Relaxed point defects in BiSbTe3 (P2/m)

Each is one defect in a periodic cell, named by the atoms that it adds and removes. Nearby atoms may have rearranged, and its site needn't be the most stable one. Unless it was free, the lattice is the bulk crystal's, which may come from another functional.

One Te vacancy (Bi12Sb12Te35), relaxed in r2SCAN+D4:
59
Lattice="-5.0263 0 -10.4915 0 -13.031 0 -5.008 -13.031 20.9811" pbc="T T T"
Te -3.822 -6.62 -6.759
Te -3.822 -2.067 -6.759
Te -5.039 -13.001 -3.71
Te -5.039 -8.718 -3.71
Te -5.088 -4.344 -3.696
Sb -6.32 -10.859 -2.137
Sb -6.284 -15.227 -1.998
Bi -2.458 -13.049 -2.042
Bi -2.458 -8.67 -2.042
Sb -6.284 -6.492 -1.998
Bi -2.512 -4.344 -1.993
Te -7.509 -17.375 -0.029
Te -3.762 -15.196 -0.003
Te -7.52 -13.038 0.012
Te -7.52 -8.68 0.012
Te -3.762 -6.522 -0.003
Te -3.699 -10.859 0.09
Sb -1.39 -10.859 1.816
Bi -5.009 -17.375 2.039
Sb -1.195 -6.543 2.04
Sb -1.195 -2.144 2.04
Bi -5.066 -13.084 2.071
Bi -5.066 -8.634 2.071
Te -6.382 -19.521 3.748
Te -6.382 -15.229 3.748
Te -2.439 -13.012 3.663
Te -2.439 -8.706 3.663
Te -2.425 -4.344 3.692
Te -6.339 -10.859 3.769
Te -3.677 -10.859 6.726
Te -7.568 -21.703 6.784
Te -7.599 -17.375 6.821
Te -3.682 -15.226 6.761
Te -7.568 -13.046 6.784
Te -3.682 -6.492 6.761
Bi -4.988 -13.115 8.434
Bi -4.988 -8.603 8.434
Sb -8.767 -23.89 8.451
Sb -8.808 -19.53 8.494
Sb -8.808 -15.219 8.494
Bi -5.091 -17.375 8.612
Te -10.006 -21.728 10.477
Te -6.3 -19.572 10.513
Te -10.025 -17.375 10.471
Te -6.3 -15.178 10.513
Te -10.006 -13.021 10.477
Te -6.216 -10.859 10.486
Sb -3.8 -19.569 12.456
Sb -3.8 -15.181 12.456
Sb -3.707 -10.859 12.494
Bi -7.563 -22.106 12.595
Bi -7.563 -17.375 12.587
Bi -7.563 -12.643 12.595
Te -4.978 -21.75 14.155
Te -4.964 -17.375 14.171
Te -4.978 -12.999 14.155
Te -6.162 -23.89 17.227
Te -6.193 -19.537 17.23
Te -6.193 -15.213 17.23

One Te vacancy (Bi12Sb12Te35), relaxed in r2SCAN+rVV10:
59
Lattice="-5.0202 0 -10.4199 0 -13.0155 0 -5.0015 -13.0155 20.8378" pbc="T T T"
Te -3.815 -6.611 -6.682
Te -3.815 -2.066 -6.682
Te -5.028 -12.981 -3.713
Te -5.028 -8.711 -3.713
Te -5.076 -4.338 -3.704
Sb -6.307 -10.846 -2.127
Sb -6.274 -15.207 -2.006
Bi -2.457 -13.033 -2.036
Bi -2.457 -8.659 -2.036
Sb -6.274 -6.485 -2.006
Bi -2.509 -4.338 -1.992
Te -7.497 -17.354 -0.03
Te -3.754 -15.178 -0.003
Te -7.51 -13.022 0.008
Te -7.51 -8.671 0.008
Te -3.754 -6.515 -0.003
Te -3.698 -10.846 0.086
Sb -1.379 -10.846 1.814
Bi -5.004 -17.354 2.037
Sb -1.197 -6.535 2.033
Sb -1.197 -2.142 2.033
Bi -5.059 -13.066 2.069
Bi -5.059 -8.627 2.069
Te -2.435 -12.996 3.664
Te -2.435 -8.696 3.664
Te -2.422 -4.338 3.691
Te -6.372 -19.498 3.751
Te -6.372 -15.21 3.751
Te -6.33 -10.846 3.771
Te -7.559 -21.678 6.711
Te -3.678 -15.209 6.689
Te -7.559 -13.03 6.711
Te -3.675 -10.846 6.654
Te -3.678 -6.484 6.689
Te -7.585 -17.354 6.753
Sb -8.757 -23.862 8.379
Sb -8.799 -19.509 8.424
Sb -8.799 -15.199 8.424
Bi -4.982 -13.093 8.368
Bi -4.982 -8.6 8.368
Bi -5.083 -17.354 8.547
Te -9.993 -21.7 10.405
Te -6.297 -19.553 10.447
Te -10.011 -17.354 10.401
Te -6.297 -15.155 10.447
Te -9.993 -13.008 10.405
Te -6.211 -10.846 10.415
Sb -3.795 -19.545 12.381
Sb -3.795 -15.163 12.381
Sb -3.704 -10.846 12.413
Bi -7.561 -22.071 12.529
Bi -7.554 -17.354 12.511
Bi -7.561 -12.637 12.529
Te -4.974 -21.723 14.083
Te -4.955 -17.354 14.098
Te -4.974 -12.985 14.083
Te -6.159 -23.862 17.082
Te -6.187 -19.513 17.083
Te -6.187 -15.195 17.083
